Relaxed surfaces of AgIn2AsS2 (I-4m2)

Miller indices refer to the conventional cell with roughly a = 4.2 Å, c = 17.7 Å. A slab's termination, or an adsorbate's site, needn't be the most stable one. Unless it was free, the lattice is the bulk crystal's, which may come from another functional.

A (001) slab (4 Ag, 4 As, 8 In and 8 S atoms), relaxed in r2SCAN+rVV10:
24
Lattice="5.8731 0 0 0 5.8731 0 0 0 32.1604" pbc="T T F"
Ag 0 0 8.392
S 4.223 1.65 8.609
S 1.65 4.223 8.609
In 2.937 0 10.056
In 0 2.937 10.056
As 1.45 1.45 11.634
As 4.423 4.423 11.634
In 0 0 13.223
In 2.937 2.937 13.167
S 4.394 1.479 14.61
S 1.479 4.394 14.61
Ag 2.937 0 16.08
Ag 0 2.937 16.08
S 1.457 1.457 17.551
S 4.416 4.416 17.551
In 2.937 2.937 18.938
In 0 0 18.993
As 4.386 1.487 20.526
As 1.487 4.386 20.526
In 2.937 0 22.104
In 0 2.937 22.104
S 1.287 1.287 23.551
S 4.586 4.586 23.551
Ag 2.937 2.937 23.769

A (001) slab (2 Ag, 2 As, 4 In and 4 S atoms), relaxed in r2SCAN+rVV10 with the first 6 atoms held:
12
Lattice="4.1529 0 0 0 4.1529 0 0 0 30.6932" pbc="T T F"
As 0 2.076 11.64
In 0 0 13.199
S 2.076 0 14.613
Ag 2.076 2.076 16.08
S 0 2.076 17.547
In 0 0 18.961
Ag 0 0 7.46
S 2.076 0 8.566
In 2.076 2.076 10.092
As 2.076 0 20.492
In 2.076 2.076 22.142
S 0 2.076 23.467
